Relaxed point defects in LaZr3N5 (Cmcm)

Each is one defect in a periodic cell, named by the atoms that it adds and removes. Nearby atoms may have rearranged, and its site needn't be the most stable one. Unless it was free, the lattice is the bulk crystal's, which may come from another functional.

One N vacancy (La10N49Zr30, charge +3), loosely relaxed in r2SCAN:
89
Lattice="-8.1631 -5.4159 0 8.1631 -5.4159 0 0 0 13.7524" pbc="T T T"
Zr -0.001 -10.822 0.003
N -1.612 -9.381 0.721
N 1.61 -9.381 0.72
N -3.258 -3.991 0.711
N 0 -3.96 0.693
N 3.259 -3.991 0.711
Zr -0.004 -7.792 1.177
Zr -3.239 -7.955 1.542
Zr 3.236 -7.953 1.543
Zr -1.629 -2.529 1.523
Zr 1.628 -2.53 1.523
N -1.592 -6.58 1.853
N 1.589 -6.582 1.853
N -4.916 -6.538 1.887
N 4.915 -6.54 1.887
N 0 -1.12 1.872
La -6.502 -5.273 3.438
La 6.5 -5.274 3.435
La 0 -5.16 3.438
La -3.254 -5.134 3.439
La 3.251 -5.13 3.435
N -4.969 -3.407 3.434
N -1.639 -3.358 3.434
N 1.635 -3.356 3.434
N 4.966 -3.405 3.436
N -1.591 -6.583 5.019
N 1.592 -6.583 5.019
N -4.916 -6.541 4.986
N 4.915 -6.541 4.985
N -0.001 -1.122 5
Zr -3.238 -7.956 5.331
Zr 3.237 -7.956 5.326
Zr -1.63 -2.532 5.345
Zr 1.628 -2.532 5.347
Zr -0.002 -7.792 5.691
N -1.609 -9.38 6.15
N 1.609 -9.381 6.153
N -3.258 -3.989 6.163
N 0 -3.959 6.179
N 3.259 -3.992 6.16
Zr -0.001 -10.824 6.868
Zr -4.908 -5.439 6.87
Zr -1.685 -5.36 6.878
Zr 1.682 -5.36 6.878
Zr 4.909 -5.442 6.873
N 0 -6.877 7.538
N -3.289 -6.843 7.553
N 3.289 -6.843 7.552
N -1.637 -1.44 7.567
N 1.637 -1.438 7.566
Zr -3.273 -2.884 8.407
Zr 0 -2.892 8.39
Zr 3.273 -2.882 8.407
Zr -1.66 -8.323 8.457
Zr 1.658 -8.323 8.458
N 0 -9.689 8.729
N -4.91 -4.275 8.715
N -1.632 -4.289 8.719
N 1.635 -4.289 8.718
N 4.911 -4.275 8.714
N -4.89 -7.474 10.312
N 4.894 -7.476 10.312
N -1.627 -7.415 10.312
N 1.633 -7.417 10.312
La -6.543 -5.714 10.313
La -3.281 -5.656 10.315
La 3.28 -5.656 10.314
La 6.541 -5.715 10.313
La 0.004 -5.623 10.313
N 0.002 -2.073 10.313
N 0 -9.69 11.894
N -4.911 -4.274 11.909
N -1.632 -4.289 11.905
N 1.635 -4.289 11.906
N 4.911 -4.274 11.91
Zr -1.658 -8.323 12.167
Zr 1.657 -8.324 12.167
Zr -3.273 -2.885 12.217
Zr 0 -2.893 12.235
Zr 3.271 -2.882 12.217
N 0.001 -6.875 13.083
N -3.289 -6.845 13.073
N 3.289 -6.844 13.071
N -1.637 -1.438 13.056
N 1.635 -1.438 13.058
Zr -1.684 -5.361 13.743
Zr 1.684 -5.361 13.744
Zr 4.907 -5.444 13.75
Zr -4.908 -5.441 13.751

One N vacancy (La10N49Zr30, charge +1), relaxed in r2SCAN:
89
Lattice="-8.1631 -5.4159 0 8.1631 -5.4159 0 0 0 13.7524" pbc="T T T"
Zr 0.002 -10.818 0.004
Zr -1.636 -5.413 0.004
Zr 1.639 -5.412 0.004
N -1.631 -9.398 0.7
N 1.637 -9.398 0.7
N -3.263 -3.98 0.697
N 0.002 -3.973 0.695
N 3.268 -3.98 0.697
Zr -3.264 -7.939 1.529
Zr 0.001 -7.917 1.503
Zr 3.267 -7.938 1.528
Zr -1.629 -2.522 1.528
Zr 1.633 -2.522 1.529
N -4.897 -6.552 1.853
N -1.63 -6.554 1.86
N 1.633 -6.555 1.86
N 4.9 -6.552 1.853
N 0.002 -1.138 1.853
N 0.001 -8.808 3.42
La -6.519 -5.154 3.411
La -3.265 -5.157 3.426
La 0.003 -5.156 3.448
La 3.27 -5.157 3.425
La 6.524 -5.155 3.41
N -4.895 -3.367 3.444
N -1.634 -3.378 3.431
N 1.634 -3.379 3.432
N 4.896 -3.368 3.444
N -4.901 -6.564 5.025
N 4.904 -6.564 5.025
N 0.002 -1.141 5.019
N -1.601 -6.568 5.055
N 1.605 -6.568 5.054
Zr 0.003 -7.986 5.277
Zr -1.62 -2.495 5.307
Zr 1.627 -2.495 5.308
Zr -3.23 -7.942 5.351
Zr 3.237 -7.942 5.351
N -1.641 -9.395 6.179
N 1.645 -9.398 6.176
N -3.257 -4.016 6.176
N 0.001 -3.991 6.18
N 3.26 -4.017 6.177
Zr -1.727 -5.311 6.82
Zr 1.732 -5.314 6.821
Zr 0.001 -10.799 6.899
Zr -4.926 -5.443 6.863
Zr 4.929 -5.444 6.864
N -3.27 -6.874 7.576
N 3.275 -6.869 7.578
N -1.638 -1.45 7.585
N 1.644 -1.451 7.584
Zr -1.724 -8.362 8.44
Zr 1.724 -8.363 8.442
Zr -3.239 -2.86 8.425
Zr 0 -2.902 8.397
Zr 3.239 -2.861 8.424
N 0.003 -9.668 8.71
N -4.896 -4.282 8.742
N -1.62 -4.318 8.725
N 1.625 -4.318 8.725
N 4.902 -4.284 8.742
N -4.903 -7.464 10.315
N 4.91 -7.464 10.315
N -1.622 -7.444 10.306
N 1.629 -7.444 10.307
La -6.536 -5.698 10.342
La -3.256 -5.676 10.305
La 3.259 -5.675 10.305
La 6.54 -5.698 10.34
N 0.004 -2.069 10.313
La 0 -5.629 10.38
N 0.002 -9.693 11.897
N -4.9 -4.276 11.896
N -1.634 -4.274 11.91
N 1.638 -4.275 11.91
N 4.904 -4.276 11.896
Zr -1.628 -8.302 12.205
Zr 1.633 -8.302 12.207
Zr -3.272 -2.903 12.23
Zr 0.002 -2.887 12.241
Zr 3.276 -2.904 12.23
N -3.263 -6.855 13.061
N 0.001 -6.856 13.068
N 3.266 -6.855 13.062
N -1.63 -1.433 13.05
N 1.633 -1.433 13.051
Zr -4.899 -5.422 13.746
Zr 4.902 -5.423 13.745

One N vacancy (La10N49Zr30, charge +2, atomic moments summing to 0.4 μB), loosely relaxed in r2SCAN:
89
Lattice="-8.1631 -5.4159 0 8.1631 -5.4159 0 0 0 13.7524" pbc="T T T"
Zr 0.001 -10.814 0.004
Zr -1.638 -5.413 0.007
Zr 1.641 -5.413 0.008
N -1.631 -9.394 0.698
N 1.635 -9.395 0.697
N -3.264 -3.98 0.698
N 0.002 -3.971 0.693
N 3.269 -3.979 0.698
Zr -3.263 -7.934 1.527
Zr 0.002 -7.908 1.493
Zr 3.266 -7.936 1.527
Zr -1.627 -2.523 1.522
Zr 1.63 -2.522 1.523
N -4.899 -6.55 1.851
N -1.63 -6.551 1.862
N 1.634 -6.552 1.862
N 4.902 -6.551 1.85
N 0.001 -1.134 1.85
N 0 -8.806 3.415
La -6.519 -5.164 3.4
La -3.264 -5.151 3.417
La 3.267 -5.15 3.414
La 6.522 -5.163 3.397
La 0.003 -5.146 3.449
N -4.898 -3.368 3.447
N -1.634 -3.374 3.43
N 1.634 -3.374 3.431
N 4.897 -3.369 3.447
N -4.899 -6.558 5.024
N 4.902 -6.558 5.023
N 0.001 -1.136 5.019
N -1.59 -6.58 5.077
N 1.593 -6.58 5.076
Zr 0.003 -8.002 5.252
Zr -3.239 -7.937 5.347
Zr 3.246 -7.937 5.345
Zr -1.612 -2.49 5.3
Zr 1.619 -2.49 5.3
N -1.635 -9.396 6.199
N 1.637 -9.399 6.197
N -3.256 -4.006 6.168
N 0.002 -3.993 6.175
N 3.259 -4.006 6.169
Zr -1.759 -5.292 6.805
Zr 1.762 -5.296 6.806
Zr 0.001 -10.8 6.902
Zr -4.935 -5.456 6.864
Zr 4.939 -5.457 6.864
N -3.278 -6.863 7.578
N 3.284 -6.861 7.58
N -1.642 -1.442 7.586
N 1.647 -1.441 7.585
Zr -1.738 -8.373 8.446
Zr 1.741 -8.375 8.448
Zr -3.238 -2.87 8.439
Zr 0.001 -2.921 8.399
Zr 3.238 -2.868 8.438
N 0.003 -9.655 8.71
N -4.903 -4.279 8.746
N -1.624 -4.314 8.712
N 1.632 -4.315 8.712
N 4.908 -4.279 8.745
N -4.905 -7.467 10.316
N 4.912 -7.467 10.316
N -1.617 -7.438 10.302
N 1.625 -7.439 10.302
La -3.261 -5.682 10.314
La 3.264 -5.68 10.312
N 0.004 -2.08 10.308
La -6.544 -5.705 10.358
La 6.548 -5.704 10.356
La 0.002 -5.625 10.405
N 0.002 -9.694 11.896
N -4.899 -4.28 11.893
N -1.631 -4.281 11.911
N 1.635 -4.282 11.912
N 4.903 -4.28 11.893
Zr -1.632 -8.31 12.207
Zr 1.637 -8.309 12.207
Zr -3.272 -2.91 12.235
Zr 0.002 -2.884 12.246
Zr 3.276 -2.909 12.236
N -1.628 -1.437 13.049
N 1.631 -1.437 13.05
N -3.265 -6.857 13.059
N 0.002 -6.854 13.059
N 3.268 -6.857 13.06
Zr -4.901 -5.423 13.743
Zr 4.904 -5.424 13.743

One La vacancy (La9N50Zr30, charge -3), loosely relaxed in r2SCAN:
89
Lattice="-8.1631 -5.4159 0 8.1631 -5.4159 0 0 0 13.7524" pbc="T T T"
Zr 0 -10.781 0.023
N -0.001 -3.939 0.562
N -1.649 -9.413 0.685
N 1.647 -9.413 0.683
N -3.224 -3.994 0.674
N 3.223 -3.995 0.677
Zr -1.607 -2.534 1.533
Zr 1.609 -2.535 1.533
Zr -3.296 -7.969 1.558
Zr 3.296 -7.971 1.558
Zr 0 -7.842 1.629
N -4.896 -6.563 1.826
N -1.699 -6.612 1.787
N 1.698 -6.614 1.787
N 4.894 -6.564 1.827
N -0.001 -1.12 1.832
N -0.003 -8.849 3.434
La -6.456 -5.209 3.439
La -2.923 -5.159 3.439
La 2.92 -5.161 3.442
La 6.454 -5.211 3.442
N -4.848 -3.443 3.435
N 4.846 -3.444 3.434
N -1.671 -3.229 3.435
N 1.669 -3.231 3.434
N -4.896 -6.568 5.045
N 4.895 -6.569 5.048
N 0 -1.124 5.042
N -1.697 -6.614 5.083
N 1.694 -6.617 5.085
Zr -0.001 -7.847 5.241
Zr -3.293 -7.971 5.311
Zr 3.294 -7.971 5.313
Zr -1.605 -2.536 5.339
Zr 1.609 -2.537 5.337
N -1.65 -9.414 6.193
N 1.647 -9.414 6.192
N -3.225 -3.993 6.196
N 3.226 -3.993 6.198
N 0.001 -3.941 6.309
Zr -0.002 -10.781 6.848
Zr -4.902 -5.436 6.875
Zr -1.623 -5.402 6.873
Zr 1.619 -5.401 6.873
Zr 4.898 -5.438 6.876
N -3.281 -6.851 7.617
N 3.279 -6.852 7.621
N -0.001 -6.839 7.572
N -1.641 -1.425 7.608
N 1.64 -1.423 7.606
Zr -1.642 -8.3 8.391
Zr 1.639 -8.304 8.39
Zr -3.264 -2.895 8.41
Zr 0.001 -2.888 8.399
Zr 3.264 -2.891 8.412
N -0.003 -9.677 8.728
N -4.898 -4.271 8.734
N 4.896 -4.271 8.735
N -1.637 -4.287 8.755
N 1.639 -4.287 8.755
N -4.91 -7.459 10.313
N -1.628 -7.47 10.315
N 1.631 -7.47 10.312
N 4.911 -7.46 10.311
La -6.537 -5.676 10.312
La -3.271 -5.692 10.308
La -0.001 -5.677 10.308
La 3.27 -5.691 10.314
La 6.533 -5.676 10.319
N 0.001 -2.013 10.311
N 0.001 -9.677 11.896
N -4.894 -4.271 11.888
N -1.638 -4.286 11.866
N 1.633 -4.287 11.867
N 4.893 -4.27 11.89
Zr -1.642 -8.307 12.236
Zr 1.643 -8.306 12.234
Zr -3.261 -2.893 12.213
Zr -0.001 -2.886 12.224
Zr 3.261 -2.896 12.214
N -3.283 -6.85 13.002
N -0.001 -6.84 13.047
N 3.278 -6.849 13.005
N -1.642 -1.423 13.019
N 1.639 -1.423 13.017
Zr -4.901 -5.436 13.747
Zr -1.617 -5.403 13.748
Zr 1.619 -5.405 13.747
Zr 4.902 -5.436 13.748

One La vacancy (La9N50Zr30, charge -2, atomic moments summing to 0.7 μB), loosely relaxed in r2SCAN:
89
Lattice="-8.1631 -5.4159 0 8.1631 -5.4159 0 0 0 13.7524" pbc="T T T"
Zr 0.012 -10.764 0.019
N -0.009 -3.928 0.562
N -1.653 -9.412 0.672
N 1.656 -9.415 0.678
N -3.22 -3.993 0.659
N 3.222 -3.998 0.679
Zr -1.607 -2.477 1.397
Zr 1.606 -2.533 1.529
Zr -3.293 -7.982 1.56
Zr 3.299 -7.989 1.551
Zr -0.003 -7.847 1.633
N -4.888 -6.566 1.836
N -1.701 -6.607 1.794
N 1.7 -6.623 1.782
N 4.908 -6.581 1.811
N -0.001 -1.12 1.814
N -0.008 -8.857 3.437
La -6.459 -5.196 3.432
La -2.921 -5.179 3.438
La 2.917 -5.169 3.436
La 6.454 -5.249 3.432
N -4.813 -3.456 3.437
N 4.843 -3.458 3.437
N 1.626 -3.247 3.436
N -1.696 -3.095 3.435
N -4.891 -6.565 5.036
N -1.701 -6.607 5.078
N 1.701 -6.622 5.089
N 4.91 -6.58 5.06
N -0.002 -1.12 5.056
Zr -0.002 -7.845 5.241
Zr -3.294 -7.979 5.313
Zr 3.301 -7.986 5.321
Zr 1.606 -2.533 5.343
Zr -1.606 -2.479 5.474
N -1.653 -9.413 6.194
N 1.657 -9.416 6.19
N -3.22 -3.993 6.213
N 3.222 -3.997 6.191
N -0.01 -3.929 6.309
Zr 0.012 -10.763 6.85
Zr -4.893 -5.444 6.881
Zr -1.624 -5.405 6.887
Zr 1.617 -5.413 6.883
Zr 4.884 -5.424 6.888
N -3.279 -6.859 7.616
N 3.276 -6.854 7.617
N -0.004 -6.844 7.572
N -1.643 -1.437 7.583
N 1.647 -1.424 7.606
Zr -1.641 -8.307 8.386
Zr 1.645 -8.306 8.392
Zr -3.268 -2.905 8.428
Zr 0.008 -2.889 8.419
Zr 3.255 -2.895 8.411
N 0.002 -9.68 8.727
N -4.893 -4.275 8.739
N 4.89 -4.278 8.733
N -1.633 -4.288 8.765
N 1.629 -4.287 8.757
N -4.91 -7.463 10.311
N -1.628 -7.481 10.309
N 1.632 -7.472 10.31
N 4.911 -7.446 10.312
La -6.526 -5.666 10.313
La -3.264 -5.707 10.319
La -0.006 -5.691 10.32
La 3.26 -5.689 10.316
La 6.531 -5.664 10.312
N 0 -1.997 10.311
N 0 -9.678 11.896
N -4.896 -4.273 11.886
N -1.634 -4.285 11.862
N 1.632 -4.284 11.869
N 4.893 -4.276 11.891
Zr -1.64 -8.301 12.235
Zr 1.643 -8.302 12.23
Zr -3.27 -2.905 12.196
Zr 0.009 -2.889 12.203
Zr 3.257 -2.892 12.212
N -3.279 -6.859 13.013
N 3.275 -6.855 13.01
N -1.643 -1.438 13.04
N 1.647 -1.424 13.018
N -0.004 -6.846 13.057
Zr -4.892 -5.444 13.742
Zr -1.623 -5.405 13.738
Zr 1.617 -5.414 13.74
Zr 4.885 -5.424 13.734

One Zr vacancy (La10N50Zr29, charge -4), loosely relaxed in r2SCAN:
89
Lattice="-8.1631 -5.4159 0 8.1631 -5.4159 0 0 0 13.7524" pbc="T T T"
Zr -4.889 -5.398 0.001
Zr 4.892 -5.398 0.002
Zr 0.005 -10.667 0.128
N -1.759 -9.466 0.623
N 1.76 -9.466 0.618
N -3.262 -3.934 0.63
N 3.265 -3.934 0.632
N 0 -3.997 0.658
Zr -3.128 -7.906 1.508
Zr 3.13 -7.906 1.505
Zr -1.674 -2.518 1.525
Zr 1.678 -2.517 1.527
N -4.899 -6.572 1.84
N 4.897 -6.573 1.841
N -1.832 -6.338 1.868
N 1.835 -6.336 1.87
N -0.001 -1.125 1.856
La 0 -5.451 3.206
La -6.545 -5.096 3.416
La -3.285 -5.146 3.408
La 3.289 -5.148 3.414
La 6.548 -5.099 3.419
N -1.615 -3.42 3.42
N 1.614 -3.421 3.42
N -4.921 -3.325 3.439
N 4.921 -3.327 3.438
N -0.001 -8.92 3.623
N -4.913 -6.575 5.034
N -1.644 -6.565 5.043
N 1.643 -6.564 5.044
N 4.917 -6.576 5.036
N 0.002 -1.172 5.03
Zr 0.001 -7.992 5.347
Zr -3.267 -7.929 5.333
Zr 3.27 -7.926 5.333
Zr -1.617 -2.563 5.288
Zr 1.622 -2.564 5.288
N -1.655 -9.416 6.222
N 1.658 -9.415 6.221
N -3.259 -3.997 6.175
N 0.002 -3.982 6.235
N 3.261 -3.997 6.178
Zr -4.904 -5.411 6.875
Zr -1.624 -5.419 6.869
Zr 1.627 -5.419 6.87
Zr 4.907 -5.411 6.875
Zr 0 -0.039 6.889
N -3.26 -6.853 7.589
N 3.262 -6.853 7.591
N 0 -6.846 7.624
N -1.626 -1.431 7.596
N 1.628 -1.43 7.595
Zr -1.635 -8.318 8.416
Zr 1.636 -8.319 8.415
Zr -3.258 -2.885 8.427
Zr 0.002 -2.908 8.426
Zr 3.261 -2.883 8.428
N 0.001 -9.706 8.737
N -4.88 -4.285 8.737
N -1.636 -4.275 8.743
N 1.64 -4.274 8.744
N 4.882 -4.285 8.737
N -1.645 -7.499 10.312
N 1.651 -7.499 10.311
N -4.896 -7.441 10.307
N 4.9 -7.441 10.305
La -3.249 -5.689 10.321
La 3.251 -5.688 10.322
N 0.002 -2.027 10.323
La -6.523 -5.67 10.355
La 0.002 -5.704 10.369
La 6.524 -5.669 10.36
N 0.001 -9.693 11.936
N -4.869 -4.306 11.859
N -1.639 -4.254 11.863
N 1.638 -4.253 11.866
N 4.868 -4.306 11.861
Zr -3.249 -2.915 12.248
Zr 3.258 -2.917 12.249
Zr -1.613 -8.295 12.271
Zr 1.622 -8.295 12.269
Zr 0.004 -2.846 12.256
N 0 -6.768 12.859
N -3.206 -6.883 13.037
N 3.206 -6.884 13.041
N -1.644 -1.452 13.046
N 1.642 -1.45 13.048
Zr -1.604 -5.432 13.749
Zr 1.605 -5.436 13.747

One Zr vacancy (La10N50Zr29, charge -3, atomic moments summing to 0.7 μB), loosely relaxed in r2SCAN:
89
Lattice="-8.1631 -5.4159 0 8.1631 -5.4159 0 0 0 13.7524" pbc="T T T"
Zr 0.005 -10.659 0.133
N -1.76 -9.462 0.624
N 1.762 -9.467 0.624
N -3.262 -3.934 0.637
N 3.266 -3.938 0.633
N 0.003 -3.994 0.657
Zr -3.126 -7.906 1.511
Zr 3.14 -7.924 1.498
Zr -1.666 -2.525 1.522
Zr 1.672 -2.514 1.528
N -4.902 -6.568 1.841
N 4.902 -6.568 1.842
N -1.835 -6.327 1.875
N 1.837 -6.339 1.869
N -0.002 -1.125 1.857
La -0.002 -5.427 3.226
La -6.547 -5.113 3.418
La -3.29 -5.144 3.4
La 3.289 -5.142 3.422
La 6.545 -5.119 3.428
N -1.617 -3.412 3.419
N 1.614 -3.417 3.419
N -4.93 -3.321 3.434
N 4.931 -3.334 3.433
N 0.005 -8.921 3.615
N -4.911 -6.576 5.029
N -1.637 -6.565 5.038
N 1.635 -6.565 5.039
N 4.913 -6.575 5.035
N 0.001 -1.17 5.03
Zr -3.264 -7.929 5.331
Zr 3.267 -7.924 5.34
Zr -1.618 -2.56 5.296
Zr 1.622 -2.559 5.294
Zr 0.001 -7.985 5.362
N -1.655 -9.411 6.223
N 1.657 -9.41 6.219
N -3.261 -3.994 6.174
N 0.001 -3.98 6.233
N 3.263 -3.994 6.177
Zr -4.903 -5.41 6.873
Zr -1.626 -5.419 6.87
Zr 1.626 -5.419 6.869
Zr 4.908 -5.41 6.877
Zr -0.001 -0.039 6.891
N -3.262 -6.855 7.584
N 3.262 -6.854 7.585
N -0.001 -6.849 7.615
N -1.625 -1.434 7.594
N 1.627 -1.433 7.592
Zr -1.634 -8.319 8.417
Zr 1.635 -8.317 8.418
Zr -3.26 -2.884 8.427
Zr 0.002 -2.912 8.424
Zr 3.262 -2.887 8.422
N 0.002 -9.707 8.737
N -4.883 -4.285 8.733
N -1.639 -4.277 8.738
N 1.64 -4.277 8.74
N 4.883 -4.286 8.738
N -4.896 -7.452 10.31
N -1.647 -7.497 10.315
N 1.651 -7.493 10.316
N 4.9 -7.441 10.309
La -6.524 -5.668 10.349
La -3.252 -5.688 10.316
La 3.254 -5.686 10.312
La 6.53 -5.672 10.35
N 0.006 -2.036 10.329
La -0.003 -5.704 10.36
N 0.002 -9.692 11.94
N -4.873 -4.31 11.858
N -1.64 -4.26 11.865
N 1.643 -4.26 11.876
N 4.872 -4.308 11.866
Zr -3.251 -2.926 12.24
Zr 3.261 -2.903 12.248
Zr -1.608 -8.292 12.268
Zr 1.62 -8.3 12.264
Zr -0.006 -2.837 12.259
N 0.002 -6.764 12.865
N -3.207 -6.883 13.04
N -1.646 -1.452 13.045
N 1.645 -1.452 13.045
N 3.21 -6.883 13.051
Zr -4.888 -5.4 13.748
Zr -1.606 -5.432 13.744
Zr 1.602 -5.429 13.748
Zr 4.896 -5.407 13.751

One interstitial N atom (La10N51Zr30, charge +1), loosely relaxed in r2SCAN:
91
Lattice="-8.1631 -5.4159 0 8.1631 -5.4159 0 0 0 13.7524" pbc="T T T"
N -1.634 -9.396 0.66
N 1.637 -9.395 0.659
N -3.26 -3.991 0.684
N 0.001 -3.983 0.69
N 3.261 -3.992 0.686
Zr -0.001 -7.87 1.319
Zr -3.263 -7.963 1.524
Zr 3.262 -7.962 1.527
Zr 1.631 -2.551 1.508
Zr -1.631 -2.55 1.509
N -1.693 -6.552 1.798
N 1.692 -6.554 1.797
N -4.909 -6.57 1.857
N 4.91 -6.57 1.857
N 0 -1.151 1.852
N 0.003 -8.897 3.434
N -0.003 -7.641 3.436
La -6.486 -5.296 3.433
La 6.489 -5.293 3.432
La -3.248 -5.162 3.433
La 0.001 -5.152 3.435
La 3.249 -5.159 3.432
N -4.969 -3.412 3.436
N -1.643 -3.373 3.436
N 1.641 -3.372 3.436
N 4.968 -3.41 3.436
N -4.91 -6.57 5.015
N 4.911 -6.569 5.014
N -0.001 -1.15 5.018
N -1.695 -6.554 5.071
N 1.694 -6.556 5.071
Zr -3.264 -7.963 5.347
Zr 3.264 -7.962 5.345
Zr -1.631 -2.55 5.364
Zr 1.629 -2.55 5.365
Zr 0 -7.867 5.553
N -1.632 -9.396 6.209
N 1.635 -9.394 6.211
N -3.259 -3.993 6.188
N 0.001 -3.984 6.18
N 3.26 -3.994 6.185
Zr -4.908 -5.436 6.883
Zr -1.659 -5.414 6.896
Zr 1.661 -5.414 6.897
Zr 4.907 -5.437 6.883
Zr 0.001 -0.011 6.881
N 0 -6.876 7.538
N -3.285 -6.861 7.589
N 3.284 -6.859 7.59
N -1.633 -1.45 7.571
N 1.632 -1.452 7.572
Zr -1.651 -8.339 8.431
Zr 1.653 -8.341 8.432
Zr -3.267 -2.904 8.413
Zr 0.001 -2.906 8.407
Zr 3.27 -2.905 8.413
N 0 -9.708 8.733
N -4.899 -4.291 8.734
N -1.63 -4.29 8.734
N 1.631 -4.291 8.734
N 4.901 -4.292 8.733
N -4.898 -7.473 10.312
N -1.623 -7.453 10.312
N 1.628 -7.453 10.313
N 4.902 -7.473 10.312
La -6.538 -5.71 10.314
La -3.271 -5.691 10.315
La -0.001 -5.674 10.311
La 3.269 -5.692 10.317
La 6.535 -5.711 10.313
N 0.002 -2.061 10.311
N 0 -9.709 11.89
N -4.899 -4.291 11.892
N -1.628 -4.289 11.889
N 1.63 -4.289 11.888
N 4.9 -4.291 11.892
Zr -1.649 -8.341 12.192
Zr 1.651 -8.342 12.193
Zr -3.266 -2.904 12.212
Zr 0.001 -2.903 12.217
Zr 3.269 -2.905 12.211
N -3.283 -6.862 13.034
N 3.283 -6.86 13.034
N 0 -6.872 13.087
N -1.633 -1.448 13.053
N 1.633 -1.45 13.053
Zr -4.906 -5.437 13.742
Zr -1.663 -5.411 13.727
Zr 1.663 -5.412 13.726
Zr 4.905 -5.438 13.741
Zr 0.002 -0.009 13.745

One interstitial N atom (La10N51Zr30, charge +3), loosely relaxed in r2SCAN:
91
Lattice="-8.1631 -5.4159 0 8.1631 -5.4159 0 0 0 13.7524" pbc="T T T"
N 3.265 -3.986 0.482
N -1.659 -9.372 0.715
N 1.625 -9.359 0.664
N 0.026 -3.957 0.716
N -3.256 -3.942 0.663
Zr -3.315 -7.831 1.335
Zr 1.672 -2.415 1.331
Zr 3.261 -7.99 1.441
Zr -0.025 -7.931 1.52
Zr -1.613 -2.513 1.52
N 4.908 -6.55 1.844
N 1.618 -6.549 1.846
N -4.897 -6.36 1.794
N -1.675 -6.556 1.868
N 0.042 -1.14 1.868
N 3.264 -3.108 2.914
N -0.072 -8.824 3.424
La -6.517 -5.132 3.426
La -3.28 -5.126 3.428
La 0.042 -5.115 3.418
La 6.484 -5.115 3.415
N -1.565 -3.404 3.423
N -4.903 -3.263 3.438
La 3.265 -5.643 3.498
N 2.085 -3.299 3.466
N 4.445 -3.295 3.469
N -1.657 -6.573 4.994
N 1.619 -6.579 5.037
N 4.909 -6.581 5.038
N 0.022 -1.156 4.994
N -4.899 -6.58 5.054
Zr -0.022 -7.934 5.329
Zr -1.615 -2.52 5.329
Zr 3.263 -8.036 5.436
Zr -3.27 -7.858 5.567
Zr 1.631 -2.442 5.567
N -1.646 -9.407 6.138
N 0.014 -3.99 6.137
N 1.64 -9.413 6.171
N -3.274 -3.996 6.17
N 3.265 -3.983 6.286
Zr -4.899 -5.406 6.917
Zr -1.591 -5.397 6.867
Zr 1.647 -5.425 6.895
Zr 4.879 -5.424 6.893
Zr 8.118 -5.397 6.866
N -3.26 -6.883 7.528
N 1.624 -1.47 7.526
N -0.006 -6.863 7.558
N 3.264 -6.873 7.577
N -1.629 -1.448 7.558
Zr -1.618 -8.307 8.439
Zr 1.623 -8.31 8.41
Zr -3.258 -2.894 8.411
Zr -0.018 -2.891 8.44
Zr 3.264 -2.948 8.46
N -0.006 -9.704 8.703
N -4.898 -4.294 8.727
N -1.627 -4.289 8.704
N 1.618 -4.288 8.739
N 4.911 -4.289 8.739
N 1.621 -7.476 10.303
N 4.912 -7.474 10.302
N -4.897 -7.41 10.304
N -1.64 -7.449 10.308
La -6.537 -5.66 10.302
La -3.263 -5.659 10.302
La 0.004 -5.675 10.307
La 3.262 -5.737 10.302
La 6.522 -5.673 10.31
N 0.008 -2.031 10.309
N -0.008 -9.698 11.903
N -4.898 -4.264 11.858
N -1.624 -4.282 11.903
N 1.608 -4.284 11.863
N 4.919 -4.284 11.862
Zr -1.623 -8.309 12.191
Zr 1.624 -8.308 12.214
Zr -3.258 -2.891 12.215
Zr -0.012 -2.89 12.192
Zr 3.264 -2.949 12.16
N 3.263 -6.862 13.042
N -3.263 -6.867 13.09
N -0.014 -6.847 13.054
N 1.628 -1.452 13.089
N -1.621 -1.429 13.053
Zr -0.039 -10.804 13.74
Zr -4.9 -5.376 13.685
Zr -1.597 -5.389 13.739
Zr 1.653 -5.405 13.725
Zr 4.874 -5.405 13.725
